Relaxed structures from a DFT study of these cases:
- an O vacancy with added N near the interface of amorphous Al2O3 on amorphous InGa3Zn2O8
- an O vacancy near the interface of amorphous Al2O3 on amorphous InGa3Zn2O8

They can include metastable forms and reference structures, such as a clean host or a free molecule. Learned potentials proposed many of the starting structures, and made any amorphous part.

A periodic cell (Al52Ga30In10NO157Zn20, charge -1), relaxed in r2SCAN:
270
Lattice="11 0 0 0 11 0 0 0 25.3497" pbc="T T T"
Ga 8.342 3.926 0.221
O 7.87 9.389 0.196
O 0.269 9.9 0.267
In 2.498 3.906 0.435
Zn 7.578 0.337 0.72
Zn 3.584 0.696 0.668
N 5.55 7.244 0.886
Ga 9.574 9.082 0.923
Ga 5.517 5.252 0.966
Ga 3.488 7.352 0.967
O 5.767 3.182 1.187
O 3.632 5.436 1.22
O 8.927 5.473 1.16
In 10.97 6.19 1.236
O 1.506 7.713 1.153
O 8.941 2.825 1.596
O 0.322 0.992 1.735
O 2.955 2.289 1.671
Zn 10.893 2.869 1.689
O 3.274 10.137 1.712
Zn 1.448 9.644 1.878
O 8.967 10.534 2.139
O 6.281 0.362 2.172
O 0.734 4.466 2.331
O 9.867 7.785 2.324
Ga 6.013 2.103 2.61
O 6.059 5.437 2.817
Zn 8.284 6.399 2.802
O 3.809 7.878 2.814
Ga 5.608 7.31 2.924
Ga 10.285 0.358 3.137
Zn 8.653 3.688 3.255
O 7.272 7.979 3.267
Ga 3.807 9.842 3.444
Ga 2.81 2.017 3.455
In 7.254 10.005 3.486
O 0.373 9.82 3.576
O 7.257 2.453 3.947
O 4.633 2.554 3.862
Zn 4.788 4.635 3.939
O 0.984 6.725 3.894
Ga 10.727 8.057 3.956
O 2.828 0.346 4.115
Ga 1.254 4.825 4.07
O 10.007 1.838 4.252
O 8.767 5.223 4.317
Zn 2.86 7.124 4.388
O 5.376 9.864 4.405
O 1.711 2.931 4.571
O 3.089 5.159 4.697
O 8.64 10.682 4.938
O 5.048 7.231 5.053
O 2.902 8.938 5.096
Zn 1.569 10.361 5.116
Ga 8.323 1.53 5.196
Ga 5.501 2.462 5.543
O 10.073 8.008 5.647
O 5.919 4.265 5.652
Zn 10.753 2.886 5.809
O 0.533 4.698 5.833
Ga 4.617 8.854 5.922
O 6.677 1.182 6.143
In 7.833 4.989 6.207
Zn 4.844 5.935 6.385
O 8.798 2.864 6.484
In 2.471 3.876 6.504
Zn 10.763 6.323 6.587
O 4.053 2.425 6.72
In 9.143 9.582 6.689
O 0.532 10.309 6.692
O 4.553 10.435 6.993
O 7.116 9.175 7.226
O 0.982 2.449 7.428
Ga 6.322 10.815 7.365
O 9.202 5.751 7.495
O 1.353 7.04 7.482
O 6.342 6.042 7.637
Zn 1.546 0.583 7.727
O 3.694 5.098 7.727
Ga 0.868 8.739 7.737
O 4.229 8.041 7.791
O 8.873 0.26 8.087
Ga 4.456 1.916 8.432
In 8.043 2.217 8.446
O 10.135 8.842 8.47
O 6.133 1.155 8.703
Zn 2.912 6.706 8.691
Ga 3.875 9.773 8.659
In 6.195 7.836 8.771
O 3.157 0.739 8.885
Ga 5.439 4.837 8.889
O 2.034 9.542 8.867
O 7.123 3.996 9.035
Ga 0.374 2.731 9.181
Zn 8.777 5.123 9.245
O 9.656 3.223 9.523
O 4.51 3.293 9.646
O 0.249 0.886 9.732
O 5.482 9.693 9.653
O 1.614 3.951 9.812
Ga 9.595 10.94 9.792
Ga 9.523 7.901 9.909
O 4.872 6.293 9.951
O 7.793 7.335 9.985
Zn 1.908 0.035 10.334
O 10.063 6.222 10.387
Zn 6.306 0.237 10.553
O 8.211 1.004 10.571
O 2.12 6.919 10.616
Ga 3.091 3.341 10.799
O 9.809 9.473 10.985
In 0.756 5.388 11.179
O 2.991 9.803 11.3
O 2.461 1.746 11.496
In 9.163 2.597 11.653
Zn 7.859 6.309 11.718
Ga 4.443 6.363 11.744
Ga 2.203 8.29 11.879
O 5.319 1.027 12.044
O 3.535 4.669 12.026
O 0.002 3.532 12.056
O 8.197 4.453 12.119
O 6.09 6.889 12.405
Zn 3.668 0.177 12.49
O 10.289 1.051 12.8
Ga 1.064 1.547 12.75
Ga 9.862 9.112 12.836
O 3.509 7.477 12.96
O 8.519 7.83 12.968
O 0.642 8.339 12.986
O 0.672 5.652 13.287
Ga 6.19 1.863 13.387
O 1.966 0.056 13.474
Ga 6.753 8.235 13.521
O 8.034 2.111 13.609
O 5.989 3.673 13.664
Zn 4.107 4.127 13.749
Al 0.161 4.066 13.826
Al 7.832 4.09 13.809
O 6.586 10.031 13.759
O 1.377 2.785 14.021
Al 0.726 7.075 14.264
O 9.72 10.023 14.431
Ga 9.455 0.942 14.562
O 9.541 4.029 14.574
O 7.508 5.608 14.773
Al 3.768 7.513 14.794
O 4.216 5.709 14.993
O 5.53 1.359 15.102
O 5.784 7.617 15.077
O 3.406 9.314 15.076
Al 2.038 10.481 15.111
O 2.118 6.831 15.262
O 10.361 7.289 15.325
Al 6.496 10.842 15.294
O 3.321 3.437 15.497
Al 5.89 5.793 15.603
Al 8.796 6.499 15.7
Al 1.514 2.517 15.794
O 0.851 4.306 15.844
Al 2.555 5.145 15.835
O 8.085 0.376 15.896
O 10.57 1.913 15.864
Al 9.981 9.004 15.941
O 2.337 0.958 16.023
O 0.716 9.666 16.016
Al 4.828 2.702 16.146
O 8.295 8.218 16.073
Al 9.857 3.576 16.359
O 5.856 4.131 16.463
O 5.777 9.807 16.501
Al 6.627 8.217 16.725
Al 4.111 9.367 16.724
O 8.158 2.881 16.937
O 9.045 5.194 16.91
O 4.11 7.654 17.004
O 6.734 6.377 17.161
Al 7.376 4.433 17.346
Al 8.041 1.219 17.459
O 4.394 1.956 17.644
O 2.653 5.31 17.584
O 2.96 10.209 17.633
O 1.634 2.585 17.744
Al 1.211 9.64 17.747
Al 2.768 1.039 17.894
Al 2.935 6.983 18.128
O 10.266 9.137 18.075
O 10.411 3.488 18.173
O 1.478 7.972 18.207
O 6.619 0.624 18.315
Al 1.278 4.351 18.327
O 9.451 0.836 18.458
Al 0.013 1.821 18.506
O 6.93 8.546 18.452
O 0.986 0.232 18.554
O 0.208 5.748 18.564
Al 9.551 5.075 18.937
Al 7.331 6.842 18.92
Al 10.836 7.453 18.934
O 7.602 4.791 19.068
O 9.08 6.883 19.063
Al 5.222 1.568 19.197
Al 9.543 10.268 19.322
Al 6.458 10.064 19.382
O 3.475 0.956 19.65
O 4.793 9.364 19.614
O 3.531 6.805 19.758
O 6.051 2.917 20.117
O 1.962 4.259 20.054
O 6.029 6.441 20.061
O 0.558 1.918 20.221
O 8.052 10.112 20.206
Al 1.077 0.169 20.455
Al 6.22 4.706 20.52
O 5.785 0.467 20.602
Al 4.981 7.841 20.606
O 2.188 9.756 20.567
O 9.868 4.717 20.66
O 0.272 7.513 20.653
O 10.531 10.338 20.746
Al 3.868 10.488 20.658
Al 3.016 5.507 20.813
Al 1.378 3.047 21.236
O 4.443 4.609 21.373
Al 6.651 1.814 21.48
Al 0.115 5.851 21.53
Al 1.81 8.169 21.523
O 6.346 8.602 21.535
O 1.874 6.263 21.917
O 3.679 8.209 21.861
Al 7.689 9.589 21.872
O 8.329 2.364 21.959
O 7.258 4.902 22.018
Al 8.944 4.237 22.138
O 1.092 0.422 22.248
O 2.759 2.462 22.235
O 0.482 3.993 22.388
O 3.992 10.944 22.463
Al 10.704 10.194 22.574
Al 4.2 3.406 22.658
O 9.834 6.059 22.744
O 9.172 9.07 22.697
O 7.175 0.127 22.811
O 5.691 2.47 22.825
Al 2.56 0.837 23.032
O 0.887 8.845 23.012
O 5.061 6.398 23.422
Al 8.523 1.376 23.451
Al 6.635 5.773 23.451
Al 9.29 7.491 23.547
Al 4.277 7.925 23.474
Al 5.449 10.823 23.518
O 10.023 0.485 23.849
O 9.308 3.784 23.932
O 7.625 7.127 24.042
Al 0.075 3.966 24.069
O 5.468 9.154 24.096
O 4.082 3.503 24.412
O 2.927 8.033 24.591
O 2.141 0.566 24.682
Al 5.753 2.62 24.76
O 6.679 4.549 24.792
Al 1.119 8.389 24.762
O 5.148 0.888 24.88
O 7.575 1.909 24.852
O 0.948 5.17 24.988
O 10.323 7.709 24.973
O 0.538 2.597 25.077
Al 6.621 8.212 25.103
Al 0.437 0.753 25.231

A periodic cell (Al52Ga30In10NO157Zn20, net moment 1 μB), relaxed in r2SCAN:
270
Lattice="11 0 0 0 11 0 0 0 25.3497" pbc="T T T"
Ga 8.365 3.895 0.224
O 7.884 9.397 0.192
O 0.286 9.897 0.292
In 2.491 3.863 0.448
N 5.496 7.123 0.599
Zn 7.572 0.337 0.724
Zn 3.611 0.648 0.684
Ga 9.585 9.086 0.921
Ga 5.488 5.189 1
Ga 3.466 7.297 0.998
O 8.941 5.456 1.147
O 5.78 3.2 1.228
O 1.522 7.704 1.203
O 3.609 5.391 1.283
In 10.981 6.18 1.257
O 8.947 2.817 1.626
O 2.982 2.249 1.685
Zn 10.891 2.853 1.706
O 3.292 10.083 1.74
O 0.339 0.981 1.767
Zn 1.447 9.652 1.908
O 8.971 10.539 2.144
O 6.265 0.351 2.184
O 0.735 4.444 2.344
O 9.838 7.789 2.322
Ga 6.023 2.09 2.633
Zn 8.258 6.405 2.732
O 5.975 5.516 2.845
O 3.92 7.797 2.824
O 7.178 8.001 2.98
Ga 10.282 0.358 3.166
Zn 8.652 3.7 3.274
Ga 5.593 7.274 3.444
Ga 2.808 1.979 3.464
Ga 3.841 9.826 3.462
In 7.266 9.998 3.467
O 0.369 9.807 3.6
O 4.629 2.53 3.874
Zn 4.712 4.562 3.9
O 0.904 6.698 3.876
O 7.266 2.454 3.952
Ga 10.671 8.058 3.963
O 2.86 0.314 4.148
Ga 1.239 4.79 4.086
O 10.002 1.828 4.297
O 8.678 5.265 4.299
Zn 2.737 7.129 4.326
O 5.409 9.727 4.413
O 1.751 2.933 4.584
O 3.075 5.216 4.706
O 8.631 10.661 4.933
O 2.934 8.887 5.071
Zn 1.584 10.327 5.136
Ga 8.295 1.51 5.211
O 5.195 7.218 5.254
Ga 5.473 2.447 5.573
O 5.879 4.257 5.628
O 9.993 7.986 5.637
O 0.493 4.675 5.831
Zn 10.69 2.878 5.875
Ga 4.591 8.842 6.017
O 6.632 1.13 6.108
In 7.789 4.987 6.214
Zn 4.776 5.819 6.441
O 8.737 2.854 6.504
In 2.419 3.849 6.542
Zn 10.727 6.317 6.591
O 4.033 2.43 6.746
In 9.114 9.572 6.707
O 0.52 10.282 6.686
O 4.52 10.439 7.018
O 7.08 9.162 7.23
O 0.949 2.431 7.448
Ga 6.299 10.809 7.397
O 9.174 5.722 7.493
O 1.328 7.042 7.453
O 6.297 5.991 7.677
Zn 1.499 0.553 7.777
O 3.603 5.078 7.769
O 4.192 8.045 7.835
Ga 0.841 8.729 7.765
O 8.855 0.252 8.098
Ga 4.436 1.921 8.459
In 8.041 2.219 8.495
O 10.107 8.825 8.474
O 6.123 1.173 8.702
Zn 2.862 6.691 8.715
Ga 3.849 9.788 8.713
In 6.171 7.819 8.791
O 3.145 0.741 8.913
O 1.999 9.564 8.875
Ga 5.46 4.824 8.981
O 7.134 3.99 9.124
Ga 0.374 2.73 9.216
Zn 8.775 5.127 9.267
O 9.66 3.225 9.544
O 5.492 9.711 9.643
O 0.244 0.876 9.731
O 4.504 3.294 9.675
O 1.611 3.954 9.829
Ga 9.583 10.941 9.807
Ga 9.503 7.906 9.934
O 4.863 6.293 9.986
O 7.777 7.326 9.994
Zn 1.9 0.05 10.378
O 10.055 6.226 10.391
Zn 6.303 0.247 10.571
O 8.206 1.015 10.577
O 2.082 6.932 10.609
Ga 3.081 3.35 10.83
O 9.804 9.478 10.996
In 0.74 5.392 11.2
O 3.009 9.798 11.29
O 2.455 1.749 11.51
In 9.164 2.604 11.681
Zn 7.866 6.311 11.744
Ga 4.461 6.361 11.786
Ga 2.204 8.291 11.882
O 3.538 4.675 12.05
O 5.319 1.031 12.058
O 0.007 3.534 12.076
O 8.208 4.46 12.143
O 6.102 6.897 12.431
Zn 3.678 0.166 12.507
O 10.293 1.048 12.81
Ga 1.067 1.547 12.775
Ga 9.871 9.122 12.853
O 3.508 7.483 12.968
O 8.529 7.841 12.974
O 0.649 8.346 12.994
O 0.675 5.659 13.302
Ga 6.195 1.867 13.403
O 1.973 0.048 13.478
Ga 6.768 8.245 13.545
O 8.04 2.114 13.624
O 5.997 3.678 13.676
Zn 4.114 4.125 13.771
Al 7.839 4.095 13.832
O 6.596 10.042 13.775
Al 0.172 4.072 13.852
O 1.389 2.787 14.036
Al 0.734 7.083 14.278
O 9.731 10.028 14.449
Ga 9.462 0.945 14.581
O 9.549 4.03 14.594
O 7.518 5.613 14.794
Al 3.774 7.518 14.807
O 4.226 5.716 15.005
O 5.539 1.366 15.117
O 5.793 7.625 15.094
O 3.418 9.319 15.085
Al 2.046 10.483 15.121
O 2.126 6.838 15.275
O 10.37 7.295 15.34
Al 6.506 10.851 15.311
O 3.33 3.442 15.516
Al 5.898 5.801 15.622
Al 8.808 6.503 15.72
Al 1.527 2.52 15.81
O 8.096 0.383 15.914
O 10.582 1.916 15.879
O 0.861 4.311 15.853
Al 2.564 5.152 15.851
O 2.347 0.959 16.035
Al 9.992 9.007 15.959
O 0.73 9.666 16.029
O 8.304 8.223 16.088
Al 4.84 2.709 16.163
Al 9.869 3.58 16.377
O 5.867 4.138 16.481
O 5.789 9.817 16.52
Al 6.636 8.224 16.739
Al 4.122 9.373 16.731
O 9.06 5.201 16.933
O 8.17 2.89 16.955
O 4.123 7.661 17.019
O 6.746 6.383 17.181
Al 7.387 4.442 17.364
Al 8.059 1.229 17.474
O 2.665 5.316 17.599
O 4.405 1.962 17.66
O 2.979 10.213 17.653
O 1.649 2.587 17.758
Al 1.226 9.642 17.759
Al 2.781 1.042 17.906
Al 2.952 6.988 18.146
O 10.28 9.139 18.09
O 10.428 3.492 18.189
O 1.494 7.977 18.23
O 6.632 0.641 18.333
Al 1.299 4.352 18.348
O 9.464 0.839 18.478
Al 0.028 1.823 18.523
O 6.944 8.556 18.466
O 1.002 0.232 18.572
O 0.23 5.749 18.597
Al 9.568 5.078 18.949
Al 7.349 6.854 18.934
Al 10.853 7.457 18.953
O 7.614 4.795 19.088
O 9.097 6.887 19.081
Al 5.231 1.584 19.212
Al 9.557 10.269 19.337
Al 6.477 10.084 19.378
O 3.487 0.966 19.668
O 4.823 9.374 19.654
O 3.553 6.811 19.776
O 6.047 2.937 20.142
O 1.999 4.255 20.073
O 6.053 6.454 20.086
O 0.579 1.918 20.237
O 8.061 10.108 20.221
Al 1.096 0.168 20.469
Al 6.249 4.722 20.534
O 5.802 0.483 20.621
Al 5.006 7.851 20.633
O 2.216 9.758 20.6
O 9.884 4.716 20.673
O 0.285 7.518 20.676
Al 3.889 10.507 20.673
Al 3.039 5.515 20.833
O 10.548 10.34 20.761
Al 1.406 3.043 21.249
O 4.473 4.652 21.441
Al 6.666 1.83 21.488
Al 0.138 5.843 21.532
Al 1.827 8.165 21.54
O 6.362 8.586 21.601
O 1.888 6.261 21.933
O 3.699 8.178 21.896
Al 7.707 9.589 21.885
O 8.344 2.37 21.97
O 7.277 4.906 22.043
Al 8.968 4.232 22.147
O 1.105 0.426 22.267
O 2.782 2.463 22.263
O 0.507 3.985 22.4
O 4.008 10.949 22.483
Al 10.724 10.197 22.585
Al 4.218 3.409 22.683
O 9.196 9.073 22.711
O 7.205 0.133 22.831
O 5.703 2.459 22.848
O 9.876 6.038 22.767
O 0.903 8.845 23.035
Al 2.573 0.834 23.051
Al 8.547 1.386 23.464
Al 6.673 5.761 23.487
Al 9.346 7.487 23.539
Al 4.283 7.964 23.517
Al 5.475 10.864 23.52
O 5.106 6.443 23.567
O 10.043 0.489 23.877
O 9.332 3.758 23.941
O 7.683 7.119 24.032
Al 0.096 3.97 24.077
O 5.475 9.199 24.118
O 4.109 3.523 24.442
O 2.931 8.034 24.633
O 2.16 0.556 24.704
Al 5.777 2.634 24.775
O 6.7 4.515 24.803
Al 1.132 8.391 24.785
O 5.174 0.902 24.91
O 7.595 1.914 24.873
O 0.966 5.166 25.011
O 10.35 7.706 24.99
Al 6.675 8.235 25.017
O 0.563 2.599 25.1
Al 0.453 0.75 25.247

A periodic cell (Al52Ga30In10NO157Zn20, charge +1), relaxed in r2SCAN:
270
Lattice="11 0 0 0 11 0 0 0 25.3497" pbc="T T T"
Ga 8.377 3.865 0.219
N 5.421 6.938 0.201
O 7.911 9.423 0.192
O 0.286 9.899 0.288
In 2.452 3.839 0.448
Zn 3.605 0.666 0.697
Zn 7.64 0.378 0.75
Ga 9.597 9.086 0.932
Ga 5.429 5.103 1
Ga 3.375 7.241 0.98
O 8.926 5.438 1.132
O 5.78 3.193 1.228
O 1.487 7.692 1.204
O 3.564 5.369 1.308
In 10.957 6.163 1.265
O 8.944 2.795 1.628
O 2.982 2.259 1.697
Zn 10.886 2.836 1.73
O 3.284 10.103 1.744
O 0.347 0.971 1.77
Zn 1.445 9.677 1.907
O 8.994 10.548 2.142
O 6.281 0.353 2.168
O 0.72 4.435 2.347
O 9.819 7.787 2.333
Ga 6.027 2.082 2.64
Zn 8.231 6.418 2.701
O 3.953 7.782 2.719
O 7.113 8.03 2.748
O 5.959 5.555 2.775
Ga 10.296 0.355 3.188
Zn 8.647 3.719 3.262
Ga 5.598 7.309 3.424
In 7.287 9.986 3.431
Ga 2.819 1.991 3.479
Ga 3.856 9.855 3.45
O 0.382 9.803 3.605
O 0.908 6.696 3.849
O 4.64 2.542 3.868
O 7.279 2.464 3.936
Zn 4.738 4.583 3.895
Ga 10.677 8.054 3.965
Ga 1.248 4.79 4.084
O 2.889 0.328 4.168
Zn 2.75 7.126 4.24
O 10.014 1.832 4.303
O 8.642 5.297 4.271
O 5.436 9.671 4.365
O 1.761 2.945 4.591
O 3.088 5.234 4.678
O 8.64 10.658 4.903
O 2.969 8.871 5.002
Zn 1.615 10.311 5.14
Ga 8.295 1.512 5.197
O 5.236 7.204 5.224
Ga 5.472 2.455 5.574
O 5.882 4.266 5.601
O 9.985 7.984 5.631
O 0.491 4.687 5.823
Zn 10.677 2.894 5.888
Ga 4.607 8.822 5.997
O 6.626 1.121 6.075
In 7.784 5.004 6.204
Zn 4.769 5.821 6.426
O 8.721 2.867 6.485
In 2.41 3.852 6.55
Zn 10.731 6.323 6.599
O 4.036 2.441 6.744
In 9.113 9.576 6.694
O 0.545 10.275 6.683
O 4.515 10.434 6.975
O 7.076 9.163 7.205
O 0.94 2.443 7.447
Ga 6.291 10.809 7.375
O 9.17 5.73 7.483
O 1.318 7.051 7.467
O 6.293 5.99 7.661
Zn 1.486 0.567 7.779
O 3.599 5.086 7.755
O 4.198 8.041 7.796
Ga 0.84 8.738 7.787
O 8.862 0.263 8.062
Ga 4.435 1.926 8.457
In 8.037 2.219 8.477
O 10.099 8.864 8.486
O 6.122 1.173 8.68
Zn 2.871 6.7 8.704
Ga 3.847 9.792 8.677
In 6.174 7.818 8.777
O 3.146 0.74 8.9
O 2.011 9.553 8.895
Ga 5.464 4.827 8.975
O 7.134 3.991 9.122
Ga 0.371 2.737 9.224
Zn 8.777 5.128 9.257
O 9.649 3.219 9.522
O 5.486 9.712 9.61
O 0.253 0.872 9.71
O 4.507 3.299 9.669
O 1.625 3.963 9.804
Ga 9.596 10.921 9.77
Ga 9.498 7.913 9.937
O 4.86 6.301 9.97
O 7.776 7.32 9.985
Zn 1.912 0.061 10.384
O 10.065 6.232 10.363
O 8.209 0.99 10.549
Zn 6.299 0.239 10.556
O 2.104 6.952 10.604
Ga 3.085 3.36 10.825
O 9.809 9.48 10.996
In 0.763 5.419 11.156
O 3.008 9.816 11.315
O 2.453 1.772 11.528
In 9.136 2.578 11.653
Zn 7.864 6.304 11.741
Ga 4.459 6.367 11.773
Ga 2.21 8.303 11.891
O 5.326 1.033 12.045
O 10.998 3.526 11.976
O 3.531 4.686 12.044
O 8.24 4.459 12.153
O 6.102 6.893 12.421
Zn 3.688 0.176 12.522
O 10.302 1.088 12.828
Ga 1.081 1.574 12.808
Ga 9.873 9.113 12.85
O 3.509 7.477 12.967
O 8.528 7.835 12.964
O 0.654 8.34 13.001
O 0.633 5.651 13.277
Ga 6.19 1.875 13.394
O 1.979 0.082 13.497
Ga 6.768 8.243 13.536
O 8.037 2.118 13.62
O 5.997 3.687 13.66
Al 0.073 4.058 13.691
Zn 4.115 4.14 13.768
Al 7.84 4.088 13.836
O 6.593 10.039 13.767
O 1.307 2.861 14.075
Al 0.726 7.062 14.274
O 9.738 10.029 14.44
Ga 9.466 0.947 14.587
O 9.568 4.031 14.604
O 7.526 5.605 14.798
Al 3.768 7.503 14.802
O 4.234 5.711 15.015
O 5.536 1.367 15.106
O 5.794 7.622 15.086
O 3.394 9.306 15.077
Al 2.031 10.482 15.128
O 2.121 6.798 15.264
O 10.368 7.286 15.34
Al 6.508 10.855 15.3
O 3.324 3.435 15.503
Al 5.906 5.793 15.622
Al 8.807 6.497 15.733
Al 1.493 2.516 15.846
O 8.098 0.377 15.911
O 10.578 1.902 15.9
Al 2.586 5.138 15.886
O 2.335 0.956 16.04
Al 9.988 9.002 15.95
O 0.722 9.661 16.04
O 0.894 4.286 16.126
O 8.302 8.222 16.081
Al 4.833 2.704 16.158
Al 9.9 3.579 16.399
O 5.87 4.129 16.478
O 5.782 9.828 16.511
Al 6.624 8.226 16.72
Al 4.114 9.378 16.709
O 8.178 2.882 16.949
O 9.064 5.191 16.943
O 4.138 7.672 17.025
O 6.752 6.382 17.176
Al 7.392 4.425 17.363
Al 8.077 1.224 17.471
O 2.734 5.324 17.629
O 4.399 1.957 17.658
O 2.985 10.204 17.663
O 1.644 2.531 17.811
Al 1.222 9.626 17.768
Al 2.776 1.03 17.916
O 10.279 9.116 18.106
O 10.402 3.461 18.229
Al 1.291 4.348 18.244
Al 2.98 6.996 18.164
O 1.506 7.965 18.241
O 6.637 0.658 18.334
O 6.942 8.566 18.444
O 9.455 0.809 18.505
O 0.998 0.195 18.608
Al 0.026 1.803 18.568
O 0.233 5.734 18.609
Al 7.354 6.863 18.91
Al 9.572 5.059 18.952
Al 10.856 7.441 18.952
O 7.602 4.781 19.093
O 9.095 6.873 19.081
Al 5.221 1.6 19.21
Al 6.485 10.102 19.337
Al 9.543 10.233 19.357
O 3.495 0.958 19.675
O 4.874 9.366 19.734
O 3.565 6.83 19.805
O 2.022 4.246 20.052
O 6.072 6.473 20.084
O 5.995 2.971 20.163
O 8.032 10.041 20.244
O 0.579 1.885 20.279
Al 1.098 0.132 20.488
Al 6.268 4.746 20.525
O 5.809 0.505 20.622
O 2.251 9.731 20.641
O 9.864 4.713 20.684
O 0.275 7.51 20.68
Al 5.016 7.834 20.675
Al 3.908 10.522 20.685
Al 3.028 5.514 20.829
O 10.539 10.319 20.779
Al 1.422 3.046 21.228
Al 6.649 1.855 21.48
O 4.486 4.746 21.55
Al 0.13 5.829 21.522
Al 1.819 8.133 21.551
O 6.338 8.486 21.778
O 1.873 6.248 21.933
Al 7.677 9.552 21.915
O 8.319 2.387 21.968
O 3.717 8.083 21.962
O 7.259 4.942 22.067
Al 8.959 4.236 22.152
O 1.114 0.383 22.288
O 2.791 2.451 22.267
O 0.52 3.98 22.39
O 4.021 10.917 22.51
Al 10.715 10.183 22.595
Al 4.208 3.414 22.696
O 9.186 9.069 22.726
O 7.207 0.125 22.841
O 9.877 6.025 22.777
O 5.684 2.446 22.855
O 0.882 8.813 23.042
Al 2.576 0.823 23.057
Al 8.546 1.384 23.451
Al 6.726 5.763 23.543
Al 9.372 7.487 23.536
Al 5.496 10.927 23.547
Al 4.271 8.137 23.581
O 10.04 0.493 23.878
O 9.335 3.749 23.933
O 5.158 6.595 24.029
Al 0.098 3.978 24.063
O 7.708 7.131 24.054
O 5.485 9.28 24.223
O 4.124 3.592 24.453
O 2.161 0.573 24.714
O 2.91 8.092 24.663
Al 5.785 2.649 24.771
O 6.706 4.479 24.781
Al 1.1 8.396 24.794
O 5.149 0.952 24.922
O 7.599 1.917 24.865
O 0.961 5.176 25.007
O 10.339 7.702 25.006
Al 6.716 8.267 25.032
O 0.559 2.61 25.104
Al 0.451 0.757 25.244
